Relaxed structures: R-3 CaSnO3(10-14) on F-43m GaAs(110)

1 cell of CaSnO3(10-14) on 2 of GaAs(110), with [1-210] along [001]; the film is strained by +2.7% and −1.8% in the plane and −0.2% along its normal. The learned potential PET-MAD placed the film on the substrate, for up to three pairs of terminations. DFT then relaxed up to 6 Å on each side of the interface, with the rest of the substrate held and the rest of the film rigid, and the same atoms of each slab alone.

The interface (24 As, 14 Ca, 24 Ga, 42 O and 14 Sn atoms), relaxed in r2SCAN+rVV10:
118
Lattice="0 5.6497 0 -7.9899 0 0 0 0 57.6" pbc="T T F"
As -4.003 1.229 6.9
As -0.008 1.229 6.9
Ga -6 2.421 7.569
Ga -2.005 2.421 7.569
Ga -3.996 0.015 9.054
Ga -0.001 0.015 9.054
As -5.995 4.246 9.154
As -2 4.246 9.154
As -3.996 1.387 11.12
As -0.001 1.387 11.12
Ga -5.992 2.811 11.151
Ga -1.998 2.811 11.151
Ga -3.995 0 13.133
Ga 0 0 13.133
As -5.992 4.237 13.133
As -1.998 4.237 13.133
As -3.995 1.412 15.13
As 0 1.412 15.13
Ga -5.992 2.825 15.13
Ga -1.998 2.825 15.13
Ga -3.995 0 17.128
Ga 0 0 17.128
As -5.992 4.237 17.128
As -1.998 4.237 17.128
As -3.995 1.412 19.125
As 0 1.412 19.125
Ga -5.992 2.825 19.125
Ga -1.998 2.825 19.125
Ga -3.995 0 21.123
Ga 0 0 21.123
As -5.992 4.237 21.123
As -1.998 4.237 21.123
As -3.995 1.412 23.12
As 0 1.412 23.12
Ga -5.992 2.825 23.12
Ga -1.998 2.825 23.12
Ga -4.029 0.027 25.131
As -5.976 4.202 25.143
As -2.014 4.268 25.091
Ga -7.958 5.612 25.095
Ga -1.979 2.771 27.003
As -7.976 1.414 27.055
As -4.014 1.417 27.152
Ga -6.027 2.902 27.242
Ga -3.893 5.412 28.974
Ga -0.089 0.089 29.069
As -1.885 3.996 29.064
As -6.067 4.273 29.306
O -3.421 0.69 30.567
O -0.243 1.16 30.695
Sn -2.038 2.221 31.242
Ca -5.704 2.058 31.455
O -3.857 3.186 31.541
Ca -7.571 4.99 32.022
Sn -3.366 5.015 32.196
O -1.508 3.933 32.367
O -5.311 0.055 32.467
O -2.281 0.99 32.927
O -6.513 3.282 33.352
O -7.461 0.328 34.16
O -3.66 4.421 34.189
Sn -5.593 5.019 34.406
Ca -3.182 2.197 34.719
Ca -1.435 4.974 34.653
Sn -7.031 2.177 35.007
O -5.186 1.206 35.275
O -0.947 2.853 35.322
O -6.096 3.851 35.974
O -2.227 0.54 36.357
O -7.36 1.511 37.008
O -3.127 3.197 37.082
Sn -1.275 2.197 37.32
Ca -5.116 2.179 37.523
Ca -6.859 5.035 37.781
Sn -2.71 5.018 37.983
O -0.86 4.019 38.222
O -4.616 0.053 38.294
O -1.76 1.026 38.945
O -5.881 3.365 39.328
O -3.024 4.335 39.979
O -6.78 0.372 40.053
Sn -4.929 5.022 40.29
Ca -0.78 5.004 40.493
Ca -2.523 2.21 40.752
Sn -6.364 2.193 40.954
O -4.513 1.194 41.193
O -0.28 2.878 41.265
O -5.413 3.851 41.916
O -1.544 0.54 42.299
O -6.677 1.511 42.95
O -2.444 3.197 43.023
Sn -0.593 2.197 43.261
Ca -4.434 2.179 43.464
Ca -6.176 5.035 43.722
Sn -2.027 5.018 43.925
O -3.933 0.053 44.236
O -0.177 4.019 44.164
O -1.077 1.026 44.887
O -5.198 3.365 45.27
O -2.342 4.343 45.907
O -6.082 0.382 46.02
Sn -4.24 5.025 46.239
Ca -0.086 5.006 46.424
Ca -1.815 2.233 46.647
Sn -5.675 2.211 46.92
O -3.821 1.21 47.139
O -7.568 2.893 47.205
O -4.745 3.863 47.87
O -0.897 0.607 48.101
O -1.796 3.248 48.892
O -5.956 1.574 48.98
Sn -7.943 2.236 49.212
Ca -3.593 2.002 49.34
Ca -5.548 5.073 49.618
Sn -1.376 5.113 49.737
O -7.549 4.073 50.013
O -3.319 5.517 50.093
O -0.576 1.063 50.707

The strained slab of R-3 CaSnO3(10-14) alone (14 Ca, 42 O and 14 Sn atoms), relaxed in r2SCAN+rVV10:
70
Lattice="0 5.6497 0 -7.9899 0 0 0 0 33.6" pbc="T T F"
O -2.733 0.491 6.726
O -7.984 1.685 7.343
O -3.741 3.124 7.419
Sn -1.934 2.086 7.697
Ca -5.749 2.132 7.795
Ca -7.705 5.198 8.084
Sn -3.348 4.961 8.218
O -5.335 5.628 8.441
O -1.509 3.948 8.535
O -2.404 0.948 9.327
O -6.547 3.334 9.555
O -3.73 4.31 10.218
O -7.473 0.339 10.286
Sn -5.622 4.987 10.5
Ca -1.486 4.966 10.782
Ca -3.22 2.197 11.008
Sn -7.052 2.174 11.186
O -5.213 1.166 11.397
O -0.958 2.856 11.516
O -6.097 3.836 12.151
O -2.228 0.525 12.534
O -7.361 1.495 13.185
O -3.127 3.182 13.259
Sn -1.276 2.182 13.497
Ca -5.117 2.163 13.7
Ca -6.86 5.02 13.958
Sn -2.711 5.003 14.161
O -0.861 4.004 14.399
O -4.617 0.038 14.472
O -1.761 1.011 15.122
O -5.882 3.35 15.505
O -6.781 0.357 16.23
O -3.025 4.32 16.156
Sn -4.93 5.007 16.468
Ca -0.781 4.988 16.67
Ca -2.524 2.195 16.929
Sn -6.365 2.178 17.131
O -4.514 1.179 17.37
O -0.281 2.863 17.442
O -5.414 3.836 18.093
O -1.545 0.525 18.476
O -6.678 1.495 19.127
O -2.445 3.182 19.2
Sn -0.594 2.182 19.438
Ca -4.435 2.163 19.641
Ca -6.177 5.02 19.899
Sn -2.028 5.003 20.102
O -0.178 4.004 20.341
O -3.934 0.038 20.413
O -1.078 1.011 21.064
O -5.199 3.35 21.447
O -2.343 4.327 22.084
O -6.083 0.367 22.197
Sn -4.242 5.01 22.416
Ca -0.087 4.99 22.601
Ca -1.816 2.218 22.824
Sn -5.676 2.196 23.097
O -3.822 1.195 23.316
O -7.569 2.877 23.382
O -4.746 3.848 24.047
O -0.898 0.592 24.278
O -1.797 3.233 25.069
O -5.957 1.558 25.157
Sn -7.944 2.221 25.389
Ca -3.594 1.987 25.517
Ca -5.549 5.058 25.796
Sn -1.377 5.098 25.914
O -7.55 4.058 26.19
O -3.32 5.502 26.27
O -0.577 1.048 26.884
